Relaxed structures from a DFT study of Al on C's site at the quadruple Shockley stacking fault (4,4) on (0001) in SiC (P63mc); 4H polytype

They can include metastable forms, forms that only their symmetry keeps from distorting, and reference structures, such as a clean host or a free molecule. Many lattices were held, and may come from another functional. Learned potentials proposed many of the starting structures, and made any amorphous part.

A periodic cell with the fault and no guest (12 C and 12 Si atoms), relaxed in r2SCAN:
24
Lattice="3.0759 0 0 1.538 2.6638 0 0 0 30.1986" pbc="T T T"
Si 0 0 0.008
C 0 0 1.9
Si 3.076 1.776 2.525
C 3.076 1.776 4.411
Si 1.538 0.888 5.043
C 1.538 0.888 6.936
Si 3.076 1.776 7.561
C 3.076 1.776 9.448
Si 0 0 10.075
C 0 0 11.963
Si 1.538 0.888 12.589
C 1.538 0.888 14.476
Si 3.076 1.776 15.107
C 3.076 1.776 17
Si 1.538 0.888 17.625
C 1.538 0.888 19.512
Si 0 0 20.139
C 0 0 22.026
Si 3.076 1.776 22.653
C 3.076 1.776 24.54
Si 1.538 0.888 25.171
C 1.538 0.888 27.064
Si 3.076 1.776 27.688
C 3.076 1.776 29.575

A periodic cell with the fault and no guest (24 C and 24 Si atoms), relaxed in r2SCAN:
48
Lattice="3.0759 0 0 1.538 2.6638 0 0 0 60.4117" pbc="T T T"
Si 0 0 0.008
C 0 0 1.901
Si 1.538 0.888 2.525
C 1.538 0.888 4.412
Si 3.076 1.776 5.043
C 3.076 1.776 6.936
Si 1.538 0.888 7.561
C 1.538 0.888 9.448
Si 0 0 10.079
C 0 0 11.972
Si 1.538 0.888 12.596
C 1.538 0.888 14.483
Si 3.076 1.776 15.114
C 3.076 1.776 17.007
Si 1.538 0.888 17.631
C 1.538 0.888 19.518
Si 0 0 20.149
C 0 0 22.043
Si 1.538 0.888 22.667
C 1.538 0.888 24.555
Si 3.076 1.776 25.181
C 3.076 1.776 27.07
Si 0 0 27.695
C 0 0 29.583
Si 1.538 0.888 30.213
C 1.538 0.888 32.107
Si 0 0 32.731
C 0 0 34.619
Si 3.076 1.776 35.245
C 3.076 1.776 37.133
Si 1.538 0.888 37.759
C 1.538 0.888 39.647
Si 0 0 40.277
C 0 0 42.171
Si 1.538 0.888 42.795
C 1.538 0.888 44.682
Si 3.076 1.776 45.313
C 3.076 1.776 47.206
Si 1.538 0.888 47.83
C 1.538 0.888 49.717
Si 0 0 50.348
C 0 0 52.241
Si 1.538 0.888 52.866
C 1.538 0.888 54.753
Si 3.076 1.776 55.384
C 3.076 1.776 57.277
Si 1.538 0.888 57.901
C 1.538 0.888 59.788

A periodic cell with the fault and a point defect at one site (1 Al, 143 C and 144 Si atoms, charge -1), relaxed in r2SCAN:
288
Lattice="9.2277 -5.3276 0 0 10.6552 0 0 0 30.1986" pbc="T T T"
Si 4.615 -2.665 0.01
Si 7.691 -2.665 0.01
Si 0.001 -0.001 0.011
Si 3.077 -0.001 0.01
Si 6.153 -0.001 0.011
Si 1.539 2.663 0.01
Si 4.615 2.663 0.01
Si 7.691 2.663 0.01
Si 0.001 5.327 0.01
Si 3.077 5.327 0.011
Si 6.153 5.327 0.01
Si 1.539 7.99 0.01
C 4.615 -2.665 1.9
C 7.691 -2.665 1.9
C 0.001 -0.001 1.9
C 3.077 -0.001 1.9
C 6.153 -0.001 1.9
C 1.539 2.663 1.9
C 4.615 2.663 1.9
C 7.691 2.663 1.9
C 0.001 5.327 1.9
C 3.077 5.327 1.9
C 6.153 5.327 1.9
C 1.539 7.99 1.9
Si 6.153 -3.553 2.522
Si 1.539 -0.889 2.522
Si 4.615 -0.889 2.522
Si 7.691 -0.889 2.523
Si 0.001 1.775 2.522
Si 3.077 1.775 2.522
Si 6.153 1.775 2.522
Si 1.539 4.439 2.522
Si 4.615 4.439 2.522
Si 7.691 4.439 2.523
Si 0.001 7.102 2.522
Si 3.077 7.102 2.523
C 6.153 -3.553 4.404
C 1.538 -0.889 4.403
C 4.615 -0.889 4.404
C 7.691 -0.889 4.404
C 0.001 1.775 4.403
C 3.077 1.775 4.404
C 6.153 1.775 4.404
C 1.539 4.439 4.404
C 4.615 4.439 4.404
C 7.691 4.439 4.404
C 0.001 7.103 4.404
C 3.077 7.103 4.404
Si 7.69 -4.441 5.036
Si 3.077 -1.776 5.035
Si 6.153 -1.777 5.036
Si 1.539 0.887 5.036
Si 4.615 0.887 5.036
Si 7.692 0.887 5.036
Si 0.002 3.55 5.035
Si 3.077 3.551 5.036
Si 6.152 3.551 5.035
Si 1.539 6.215 5.036
Si 4.615 6.215 5.036
Si 0.001 8.878 5.037
C 3.077 -1.774 6.919
C 6.154 -1.777 6.923
C 1.538 0.887 6.921
C 4.615 0.887 6.921
C 7.692 0.887 6.923
C 0.003 3.55 6.919
C 3.077 3.552 6.921
C 6.151 3.55 6.919
C 1.539 6.217 6.923
C 4.615 6.217 6.923
C 7.689 6.214 6.923
C -0.001 8.878 6.923
Si 1.538 -0.889 7.548
Si 4.616 -0.889 7.548
Si 7.695 -0.891 7.548
Si 0 1.775 7.548
Si 3.077 1.775 7.548
Si 6.153 1.775 7.548
Si 1.539 4.44 7.548
Si 4.615 4.44 7.548
Si 7.687 4.437 7.548
Si 3.077 7.108 7.548
Si 6.153 -3.552 7.554
Si 0.001 7.103 7.554
C 6.153 -3.552 9.435
C 4.617 -0.889 9.425
C 7.699 -0.893 9.424
C -0.001 1.774 9.425
C 3.076 1.775 9.425
C 6.154 1.773 9.425
C 1.54 4.442 9.425
C 4.613 4.442 9.425
C 7.682 4.435 9.424
C 0.001 7.103 9.435
C 3.077 7.113 9.423
C 1.536 9.767 9.425
Si 6.163 -0.007 10.048
Si 3.077 5.34 10.048
Si 9.218 5.321 10.048
Si 4.615 -2.66 10.065
Si 7.694 -2.666 10.065
Si 3.077 -0.003 10.054
Si 1.537 2.665 10.054
Si 4.616 2.664 10.054
Si 7.687 2.662 10.065
Si 0.004 5.326 10.065
Si 6.149 5.326 10.065
Si 1.538 7.995 10.065
C 4.615 -2.658 11.948
C 7.695 -2.668 11.948
C 3.076 -0.002 11.928
C 6.174 -0.012 11.914
C 1.537 2.665 11.928
C 4.616 2.665 11.928
C 7.685 2.66 11.948
C 0.006 5.325 11.948
C 6.146 5.326 11.948
C 9.207 5.315 11.914
C 3.076 5.352 11.914
C 1.537 7.997 11.948
Si 1.513 0.873 12.532
Si 4.639 0.873 12.532
Si 3.076 3.581 12.532
Si 3.076 -1.769 12.582
Si 6.159 -1.777 12.576
Si 7.695 0.882 12.576
Si 0.007 3.548 12.582
Si 6.146 3.548 12.582
Si 9.221 3.551 12.577
Si 1.541 6.222 12.577
Si 4.611 6.222 12.576
Si 7.686 6.21 12.577
C 1.486 0.858 14.377
C 4.667 0.858 14.377
C 3.076 3.612 14.377
C 3.076 -1.765 14.471
C 6.162 -1.779 14.46
C 7.697 0.88 14.46
C 0.009 3.546 14.471
C 6.143 3.546 14.471
C 9.218 3.549 14.46
C 1.541 6.226 14.46
C 4.611 6.226 14.46
C 7.682 6.208 14.46
Si 3.076 1.776 14.804
Si 6.152 -3.552 15.103
Si 9.224 -3.565 15.1
Si 4.628 -0.885 15.1
Si 7.698 -0.893 15.105
Si 6.156 1.763 15.1
Si 1.548 4.45 15.1
Si 4.605 4.45 15.1
Si 7.682 4.435 15.105
Si 0 7.103 15.103
Si 3.076 7.113 15.105
Si 1.524 9.77 15.1
C 6.152 -3.552 16.998
C 9.132 -3.56 16.995
C 4.668 -0.967 16.995
C 7.703 -0.895 17
Al 3.076 1.776 17.01
C 6.247 1.768 16.995
C 7.677 4.432 17
C 1.497 4.526 16.995
C 4.655 4.526 16.995
C 0 7.103 16.998
C 3.076 7.119 17
C 1.483 9.688 16.995
Si 3.076 -1.76 17.619
Si 6.185 -1.806 17.625
Si 7.733 0.874 17.625
Si 0.013 3.544 17.619
Si 6.139 3.544 17.619
Si 9.194 3.521 17.625
Si 7.646 6.202 17.625
Si 1.528 6.26 17.625
Si 4.624 6.26 17.625
Si 1.301 0.751 17.741
Si 4.85 0.752 17.741
Si 3.076 3.825 17.741
C 3.076 -1.767 19.517
C 6.166 -1.781 19.527
C 7.701 0.878 19.527
C 0.008 3.547 19.517
C 6.144 3.547 19.517
C 9.213 3.546 19.527
C 1.54 6.231 19.527
C 4.611 6.231 19.527
C 7.677 6.206 19.527
C 1.487 0.859 19.62
C 4.664 0.859 19.62
C 3.076 3.61 19.62
Si 4.618 -2.653 20.146
Si 7.697 -2.673 20.146
Si 7.682 2.654 20.146
Si 0.011 5.326 20.146
Si 6.14 5.325 20.146
Si 1.534 8.002 20.146
Si 3.076 0.001 20.157
Si 6.183 -0.018 20.193
Si 1.539 2.663 20.157
Si 4.613 2.663 20.157
Si 9.196 5.309 20.193
Si 3.076 5.363 20.193
C 4.615 -2.657 22.043
C 7.696 -2.669 22.043
C 7.684 2.659 22.043
C 0.007 5.324 22.043
C 6.145 5.324 22.042
C 1.537 7.998 22.043
C 3.076 -0.002 22.054
C 6.175 -0.013 22.077
C 1.537 2.664 22.054
C 4.615 2.664 22.054
C 9.205 5.314 22.077
C 3.076 5.353 22.076
Si 6.152 -3.552 22.659
Si 1.533 -0.886 22.671
Si 4.619 -0.886 22.671
Si 7.704 -0.897 22.677
Si 0 1.77 22.671
Si 3.076 1.775 22.666
Si 6.153 1.771 22.671
Si 1.542 4.442 22.671
Si 4.61 4.442 22.671
Si 7.676 4.431 22.678
Si 0 7.103 22.659
Si 3.076 7.12 22.677
C 6.152 -3.553 24.552
C 4.616 -0.889 24.561
C 7.699 -0.894 24.565
C 0 1.774 24.561
C 3.076 1.775 24.559
C 6.153 1.774 24.561
C 1.539 4.44 24.561
C 4.614 4.44 24.561
C 7.681 4.434 24.565
C 0 7.103 24.552
C 3.076 7.113 24.565
C 1.537 9.767 24.561
Si 3.076 -1.772 25.188
Si 6.155 -1.777 25.182
Si 1.538 0.887 25.183
Si 4.614 0.887 25.183
Si 7.692 0.885 25.182
Si 0.005 3.548 25.188
Si 6.148 3.548 25.188
Si 3.076 3.551 25.183
Si 9.226 3.55 25.182
Si 1.539 6.217 25.182
Si 4.614 6.217 25.182
Si 7.688 6.213 25.182
C 3.077 -1.775 27.08
C 6.153 -1.778 27.076
C 1.539 0.887 27.077
C 4.615 0.887 27.077
C 7.691 0.886 27.076
C 0.003 3.549 27.08
C 6.15 3.549 27.08
C 3.077 3.551 27.077
C 1.539 6.215 27.076
C 4.615 6.215 27.076
C 7.69 6.214 27.076
C 0 8.878 27.076
Si 6.153 -3.553 27.695
Si 1.538 -0.889 27.696
Si 4.616 -0.889 27.696
Si 7.691 -0.89 27.695
Si 0.001 1.774 27.696
Si 3.077 1.775 27.695
Si 6.153 1.774 27.696
Si 1.539 4.439 27.696
Si 4.614 4.439 27.696
Si 7.689 4.438 27.695
Si 0.001 7.102 27.695
Si 3.077 7.103 27.695
C 6.153 -3.553 29.58
C 1.538 -0.889 29.581
C 4.615 -0.889 29.581
C 7.691 -0.889 29.581
C 0.001 1.774 29.581
C 3.077 1.775 29.581
C 6.153 1.774 29.581
C 1.539 4.439 29.581
C 4.614 4.439 29.581
C 7.691 4.439 29.58
C 0.001 7.102 29.581
C 3.077 7.102 29.58

A periodic cell with the fault and a point defect at one site (1 Al, 143 C and 144 Si atoms, charge -1), relaxed in r2SCAN:
288
Lattice="9.2277 -5.3276 0 0 10.6552 0 0 0 30.1986" pbc="T T T"
Si 4.614 -2.663 0.005
Si 7.69 -2.663 0.006
Si 0 0 0.006
Si 3.076 0.001 0.006
Si 6.152 0.001 0.005
Si 1.538 2.664 0.006
Si 4.614 2.664 0.005
Si 7.69 2.664 0.005
Si 0 5.328 0.005
Si 3.076 5.328 0.005
Si 6.152 5.328 0.005
Si 1.538 7.992 0.006
C 4.614 -2.663 1.892
C 7.69 -2.663 1.894
C 0 0.001 1.894
C 3.076 0.001 1.894
C 6.152 0.001 1.892
C 1.538 2.665 1.894
C 4.614 2.665 1.893
C 7.69 2.665 1.892
C 0 5.328 1.892
C 3.076 5.328 1.892
C 6.152 5.328 1.892
C 1.538 7.992 1.894
Si 6.152 -3.552 2.518
Si 1.538 -0.887 2.519
Si 4.615 -0.888 2.519
Si 7.69 -0.886 2.518
Si 0 1.777 2.519
Si 3.076 1.777 2.519
Si 6.153 1.776 2.518
Si 1.538 4.441 2.518
Si 4.614 4.441 2.518
Si 7.69 4.44 2.518
Si 0 7.104 2.518
Si 3.077 7.104 2.518
C 6.152 -3.553 4.397
C 1.539 -0.888 4.398
C 4.616 -0.888 4.398
C 7.691 -0.886 4.397
C 0 1.776 4.398
C 3.077 1.776 4.398
C 6.153 1.775 4.397
C 1.539 4.442 4.398
C 4.614 4.441 4.397
C 7.689 4.439 4.398
C -0.001 7.104 4.397
C 3.078 7.104 4.397
Si 7.689 -4.44 5.031
Si 3.077 -1.776 5.031
Si 6.156 -1.778 5.03
Si 1.539 0.888 5.033
Si 4.616 0.888 5.031
Si 7.69 0.888 5.036
Si 0 3.553 5.031
Si 3.077 3.553 5.031
Si 6.149 3.55 5.03
Si 1.539 6.22 5.03
Si 4.614 6.216 5.036
Si 0 8.879 5.031
C 3.079 -1.776 6.915
C 6.161 -1.781 6.912
C 1.538 0.888 6.917
C 4.616 0.886 6.915
C 7.69 0.888 6.924
C 6.144 3.546 6.912
C 0.002 3.554 6.915
C 3.075 3.554 6.915
C 9.225 3.551 6.915
C 1.538 6.225 6.912
C 4.614 6.215 6.924
C 7.689 6.213 6.915
Si 9.226 -3.551 7.543
Si 4.626 -0.895 7.535
Si 3.079 1.777 7.543
Si 7.679 4.433 7.535
Si 1.539 4.452 7.535
Si 1.538 9.765 7.543
Si 6.155 -3.554 7.553
Si 7.693 -0.89 7.553
Si 6.149 1.774 7.553
Si 4.611 4.438 7.553
Si 0 7.107 7.553
Si 3.077 7.107 7.553
C 9.225 -3.551 9.418
C 4.636 -0.902 9.399
C 7.695 -0.89 9.435
C 3.078 1.776 9.418
C 6.148 1.771 9.435
C 9.227 1.78 9.435
C 4.609 4.437 9.435
C 7.668 4.426 9.4
C 1.538 4.464 9.399
C 3.077 7.108 9.435
C 6.156 7.099 9.435
C 1.538 9.764 9.418
Si 3.104 -0.017 10.02
Si 1.538 2.695 10.02
Si 9.2 5.311 10.02
Si 4.62 -2.665 10.065
Si 7.694 -2.667 10.07
Si 6.155 -0.006 10.065
Si 4.61 2.66 10.07
Si 7.684 2.663 10.065
Si 0.003 5.332 10.065
Si 3.073 5.332 10.065
Si 6.149 5.322 10.065
Si 1.538 7.995 10.07
C 4.621 -2.667 11.95
C 3.134 -0.034 11.866
C 6.157 -0.006 11.95
C 1.538 2.729 11.866
C 7.683 2.66 11.95
C 0.002 5.333 11.95
C 3.075 5.333 11.95
C 6.147 5.322 11.95
C 9.171 5.293 11.866
C 7.693 -2.667 11.959
C 4.611 2.661 11.958
C 1.538 7.994 11.959
Si 1.538 0.887 12.268
Si 3.081 -1.779 12.586
Si 6.152 -1.777 12.592
Si 4.618 0.883 12.587
Si 7.69 0.887 12.584
Si 9.223 3.549 12.587
Si 0.001 3.556 12.586
Si 3.075 3.556 12.586
Si 6.151 3.55 12.592
Si 1.538 6.215 12.592
Si 4.614 6.214 12.584
Si 7.686 6.211 12.586
Al 1.538 0.887 14.445
C 6.146 -1.773 14.482
C 9.183 -1.692 14.478
C 4.71 0.883 14.478
C 7.69 0.887 14.469
C 9.177 3.469 14.478
C 3.121 3.635 14.478
C 6.158 3.554 14.482
C 1.538 6.207 14.482
C 4.614 6.214 14.469
C 7.594 6.211 14.478
C 3.127 8.797 14.478
Si 4.61 -0.887 15.116
Si 7.664 -0.855 15.106
Si 9.211 1.734 15.106
Si 6.195 1.779 15.106
Si 1.538 4.434 15.116
Si 7.694 4.44 15.116
Si 4.64 4.473 15.106
Si 3.093 7.062 15.106
Si 6.109 7.107 15.106
Si 8.998 -3.42 15.206
Si 3.306 1.907 15.205
Si 1.538 9.5 15.206
C 4.606 -0.885 17.02
C 7.681 -0.88 17.012
C 6.164 1.778 17.012
C 9.225 1.762 17.012
C 1.538 4.429 17.02
C 4.623 4.447 17.012
C 7.698 4.443 17.02
C 3.079 7.089 17.012
C 6.14 7.105 17.012
C 9.178 -3.524 17.089
C 3.127 1.804 17.089
C 1.539 9.708 17.089
Si 6.147 -1.775 17.633
Si 1.538 0.887 17.6
Si 7.69 0.887 17.64
Si 6.157 3.553 17.632
Si 1.538 6.209 17.632
Si 4.614 6.214 17.64
Si 9.214 -1.762 17.662
Si 4.635 0.891 17.662
Si 9.222 3.531 17.662
Si 3.09 3.566 17.662
Si 7.67 6.219 17.662
Si 3.083 8.858 17.662
C 6.154 -1.778 19.53
C 1.538 0.887 19.517
C 4.626 0.881 19.548
C 7.69 0.887 19.535
C 6.15 3.549 19.53
C 9.217 3.544 19.548
C 0 3.563 19.548
C 3.077 3.563 19.548
C 1.539 6.217 19.53
C 4.614 6.214 19.535
C 7.679 6.208 19.548
C 3.087 8.871 19.548
Si 0.001 -0.001 20.148
Si 3.076 -0.001 20.148
Si 1.538 2.662 20.149
Si 4.621 -2.667 20.159
Si 7.691 -2.665 20.154
Si 6.157 -0.006 20.16
Si 4.614 2.662 20.154
Si 7.684 2.66 20.159
Si 0.002 5.333 20.16
Si 3.075 5.333 20.16
Si 6.147 5.322 20.159
Si 1.539 7.99 20.154
C 4.618 -2.667 22.049
C 7.69 -2.665 22.046
C 0.001 -0.001 22.042
C 3.076 -0.001 22.042
C 6.156 -0.004 22.049
C 1.538 2.663 22.042
C 4.614 2.663 22.046
C 7.687 2.661 22.049
C 0.001 5.331 22.049
C 3.076 5.331 22.049
C 6.149 5.324 22.049
C 1.539 7.99 22.045
Si 1.539 -0.888 22.662
Si 4.615 -0.889 22.663
Si 7.692 -0.89 22.667
Si 0.001 1.774 22.662
Si 3.076 1.774 22.662
Si 6.151 1.773 22.666
Si 1.538 4.439 22.663
Si 4.612 4.438 22.666
Si 7.69 4.438 22.663
Si 0 7.105 22.666
Si 3.077 7.104 22.666
Si 6.154 7.101 22.666
C 6.153 -3.553 24.554
C 1.539 -0.888 24.551
C 4.614 -0.888 24.552
C 7.691 -0.889 24.554
C 0.001 1.775 24.551
C 3.076 1.776 24.551
C 6.152 1.775 24.554
C 1.538 4.439 24.552
C 4.613 4.439 24.554
C 7.691 4.439 24.552
C 0 7.104 24.554
C 3.077 7.104 24.554
Si 7.691 -4.44 25.178
Si 3.076 -1.775 25.178
Si 6.152 -1.776 25.178
Si 1.539 0.888 25.177
Si 4.614 0.887 25.178
Si 7.69 0.888 25.179
Si 0.001 3.551 25.178
Si 3.076 3.551 25.178
Si 6.152 3.551 25.178
Si 1.538 6.215 25.178
Si 4.614 6.215 25.179
Si 0.001 8.88 25.178
C 7.69 -4.44 27.07
C 3.076 -1.775 27.07
C 6.152 -1.776 27.069
C 1.538 0.888 27.069
C 4.614 0.888 27.069
C 7.69 0.888 27.07
C 0 3.551 27.07
C 3.076 3.552 27.069
C 6.152 3.552 27.069
C 1.538 6.215 27.069
C 4.614 6.216 27.07
C 0.001 8.88 27.069
Si 6.152 -3.552 27.69
Si 1.538 -0.887 27.69
Si 4.614 -0.888 27.69
Si 7.69 -0.888 27.69
Si 0 1.776 27.691
Si 3.076 1.776 27.69
Si 6.152 1.776 27.69
Si 1.538 4.44 27.69
Si 4.614 4.439 27.69
Si 7.69 4.44 27.69
Si 0 7.104 27.69
Si 3.076 7.104 27.69
C 6.152 -3.551 29.573
C 1.538 -0.887 29.574
C 4.614 -0.887 29.574
C 7.69 -0.888 29.573
C 0 1.776 29.574
C 3.076 1.776 29.574
C 6.152 1.776 29.573
C 1.538 4.44 29.574
C 4.614 4.44 29.573
C 7.69 4.44 29.574
C 0 7.104 29.573
C 3.076 7.104 29.573

A periodic cell with the fault and a point defect at one site (1 Al, 143 C and 144 Si atoms, charge -1), relaxed in r2SCAN:
288
Lattice="9.2277 -5.3276 0 0 10.6552 0 0 0 30.1986" pbc="T T T"
Si 4.616 -2.665 0.015
Si 7.691 -2.666 0.014
Si 3.078 -0.002 0.013
Si 6.153 -0.002 0.015
Si 1.539 2.663 0.013
Si 4.615 2.662 0.014
Si 7.69 2.662 0.015
Si 0.002 5.327 0.015
Si 3.077 5.327 0.015
Si 6.153 5.326 0.015
Si 1.539 7.99 0.014
Si 0.001 10.653 0.013
C 4.615 -2.665 1.907
C 7.691 -2.665 1.906
C 0.001 -0.001 1.905
C 3.077 -0.001 1.905
C 6.153 -0.002 1.907
C 1.539 2.663 1.905
C 4.615 2.662 1.906
C 7.691 2.663 1.907
C 0.001 5.326 1.907
C 3.077 5.326 1.907
C 6.153 5.326 1.907
C 1.539 7.99 1.906
Si 6.153 -3.553 2.527
Si 1.539 -0.889 2.526
Si 4.615 -0.889 2.527
Si 7.691 -0.889 2.527
Si 0.001 1.774 2.526
Si 3.077 1.774 2.526
Si 6.153 1.775 2.527
Si 1.539 4.438 2.527
Si 4.615 4.438 2.527
Si 7.691 4.438 2.527
Si 0.001 7.102 2.527
Si 3.077 7.102 2.527
C 6.153 -3.553 4.41
C 1.539 -0.889 4.41
C 4.615 -0.889 4.41
C 7.691 -0.889 4.41
C 0.001 1.775 4.41
C 3.077 1.775 4.41
C 6.153 1.775 4.41
C 1.539 4.438 4.41
C 4.615 4.438 4.41
C 7.691 4.439 4.41
C 0.001 7.102 4.41
C 3.077 7.102 4.41
Si 7.691 -4.441 5.04
Si 3.077 -1.777 5.04
Si 6.153 -1.777 5.04
Si 1.539 0.887 5.04
Si 4.615 0.887 5.04
Si 7.691 0.887 5.04
Si 0.001 3.55 5.04
Si 3.077 3.55 5.04
Si 6.153 3.551 5.04
Si 1.539 6.214 5.04
Si 4.615 6.214 5.04
Si 0.001 8.878 5.04
C 7.691 -4.441 6.928
C 3.076 -1.776 6.928
C 6.153 -1.777 6.928
C 1.538 0.887 6.928
C 4.614 0.887 6.928
C 7.69 0.887 6.928
C 0.001 3.551 6.928
C 3.076 3.551 6.928
C 6.152 3.551 6.928
C 1.538 6.215 6.928
C 4.614 6.215 6.928
C 0 8.879 6.928
Si 6.153 -3.553 7.553
Si 1.538 -0.889 7.554
Si 4.615 -0.889 7.554
Si 7.691 -0.889 7.553
Si 0 1.775 7.553
Si 3.076 1.775 7.554
Si 6.152 1.775 7.553
Si 1.538 4.439 7.554
Si 4.614 4.439 7.553
Si 7.69 4.439 7.554
Si 0 7.103 7.553
Si 3.076 7.103 7.553
C 6.153 -3.553 9.433
C 1.538 -0.889 9.434
C 4.615 -0.889 9.434
C 7.691 -0.889 9.433
C 0 1.775 9.434
C 3.076 1.775 9.434
C 6.151 1.774 9.433
C 1.538 4.44 9.434
C 4.613 4.439 9.433
C 7.689 4.439 9.434
C 0 7.104 9.433
C 3.076 7.104 9.433
Si 4.616 -2.666 10.062
Si 7.69 -2.664 10.064
Si 0 -0.001 10.062
Si 3.076 -0.001 10.062
Si 6.154 -0.002 10.062
Si 1.538 2.664 10.062
Si 4.614 2.663 10.064
Si 7.688 2.662 10.062
Si 0 5.329 10.062
Si 3.076 5.329 10.062
Si 6.15 5.326 10.062
Si 1.538 7.991 10.064
C 4.618 -2.667 11.94
C 7.69 -2.664 11.944
C 3.078 -0.001 11.94
C 6.156 -0.003 11.94
C 1.538 2.665 11.94
C 4.613 2.663 11.944
C 7.685 2.661 11.94
C 0 5.332 11.94
C 3.076 5.332 11.94
C 6.147 5.324 11.94
C 9.226 5.326 11.94
C 1.538 7.991 11.944
Si 3.083 -1.779 12.567
Si 6.153 -1.777 12.577
Si 1.538 0.887 12.569
Si 4.62 0.883 12.567
Si 7.69 0.887 12.577
Si 9.221 3.549 12.567
Si 0.001 3.558 12.567
Si 3.075 3.558 12.567
Si 6.15 3.55 12.577
Si 1.538 6.217 12.577
Si 4.614 6.215 12.577
Si 7.684 6.211 12.567
C 3.089 -1.784 14.438
C 1.538 0.887 14.448
C 4.627 0.88 14.438
C 9.215 3.544 14.438
C 0 3.566 14.438
C 3.076 3.566 14.438
C 7.677 6.208 14.438
C 6.153 -1.777 14.46
C 7.69 0.888 14.458
C 6.15 3.55 14.46
C 1.538 6.217 14.46
C 4.614 6.215 14.458
Si 9.201 -3.537 15.051
Si 4.614 -0.889 15.094
Si 7.689 -0.886 15.098
Si 3.103 1.791 15.051
Si 6.154 1.775 15.098
Si 9.226 1.774 15.098
Si 1.538 4.439 15.094
Si 4.614 4.441 15.098
Si 7.69 4.439 15.094
Si 3.077 7.101 15.098
Si 6.15 7.103 15.098
Si 1.538 9.735 15.051
C 9.177 -3.523 16.907
C 3.127 1.805 16.907
C 1.538 9.708 16.907
C 4.613 -0.888 16.988
C 7.686 -0.884 16.987
C 6.157 1.776 16.987
C 9.226 1.77 16.987
C 1.538 4.438 16.988
C 4.617 4.444 16.987
C 7.691 4.44 16.988
C 3.078 7.098 16.987
C 6.146 7.104 16.987
Si 1.538 0.887 17.34
Si 6.153 -1.777 17.623
Si 9.225 -1.774 17.619
Si 4.617 0.888 17.62
Si 7.69 0.887 17.626
Si 3.078 3.553 17.619
Si 6.151 3.551 17.623
Si 1.538 6.216 17.623
Si 4.614 6.215 17.626
Si 7.687 6.216 17.619
Si -0.001 8.876 17.619
Si 3.077 8.876 17.619
C 6.159 -1.781 19.512
C 9.18 -1.694 19.509
Al 1.538 0.887 19.522
C 4.71 0.888 19.509
C 7.69 0.887 19.513
C 6.145 3.547 19.512
C 9.18 3.468 19.509
C 3.125 3.634 19.509
C 1.538 6.223 19.512
C 4.614 6.215 19.513
C 7.594 6.215 19.509
C 3.124 8.795 19.509
Si 7.695 -2.667 20.137
Si 6.193 -0.01 20.139
Si 9.216 0.039 20.139
Si 7.661 2.632 20.139
Si 4.609 2.66 20.137
Si 6.111 5.317 20.139
Si 3.088 5.368 20.139
Si 1.538 7.996 20.137
Si 4.643 7.96 20.139
Si 3.315 -0.139 20.249
Si 1.538 2.939 20.248
Si 8.989 5.189 20.248
C 4.627 -2.67 22.042
C 7.697 -2.669 22.034
C 6.163 -0.01 22.042
C 4.608 2.659 22.034
C 7.677 2.658 22.042
C 0.003 5.34 22.042
C 3.074 5.34 22.042
C 6.141 5.318 22.042
C 1.538 7.998 22.034
C 3.127 -0.031 22.131
C 1.538 2.721 22.131
C 9.177 5.297 22.131
Si 1.538 -0.888 22.669
Si 4.644 -0.906 22.705
Si 7.701 -0.89 22.66
Si 0.002 1.774 22.669
Si 3.075 1.774 22.669
Si 6.146 1.766 22.66
Si 9.224 1.784 22.66
Si 4.604 4.437 22.66
Si 7.66 4.421 22.705
Si 1.538 4.473 22.705
Si 3.081 7.112 22.66
Si 6.159 7.094 22.66
C 4.637 -0.902 24.589
C 7.696 -0.892 24.556
C -0.001 1.775 24.566
C 3.078 1.775 24.566
C 6.148 1.771 24.556
C 4.609 4.436 24.556
C 7.669 4.426 24.589
C 1.539 4.464 24.589
C 0 7.108 24.556
C 3.078 7.108 24.556
C 6.157 7.098 24.556
C 1.539 9.764 24.566
Si 3.082 -1.776 25.188
Si 6.166 -1.785 25.196
Si 1.539 0.886 25.183
Si 4.616 0.882 25.188
Si 7.691 0.886 25.179
Si 6.139 3.543 25.196
Si 0.005 3.554 25.188
Si 3.073 3.554 25.188
Si 9.224 3.552 25.188
Si 1.539 6.23 25.196
Si 4.615 6.214 25.179
Si 7.689 6.209 25.188
C 3.079 -1.777 27.084
C 6.161 -1.782 27.088
C 1.539 0.886 27.081
C 4.616 0.885 27.084
C 7.691 0.886 27.078
C 6.145 3.546 27.088
C 0.002 3.551 27.084
C 3.076 3.551 27.084
C 1.539 6.223 27.088
C 4.615 6.214 27.078
C 7.69 6.212 27.084
C -0.001 8.878 27.084
Si 1.539 -0.889 27.698
Si 4.618 -0.891 27.698
Si 7.694 -0.889 27.701
Si 0.001 1.774 27.698
Si 3.077 1.774 27.698
Si 6.152 1.772 27.701
Si 1.539 4.442 27.698
Si 4.612 4.438 27.701
Si 7.687 4.436 27.698
Si -0.001 7.104 27.701
Si 3.079 7.104 27.701
Si 6.154 7.099 27.701
C 1.539 -0.889 29.586
C 4.616 -0.89 29.586
C 7.692 -0.889 29.588
C 0.002 1.774 29.586
C 3.077 1.774 29.586
C 6.153 1.773 29.588
C 1.539 4.439 29.586
C 4.614 4.439 29.588
C 7.69 4.438 29.586
C 0 7.102 29.588
C 3.078 7.102 29.588
C 6.153 7.101 29.588
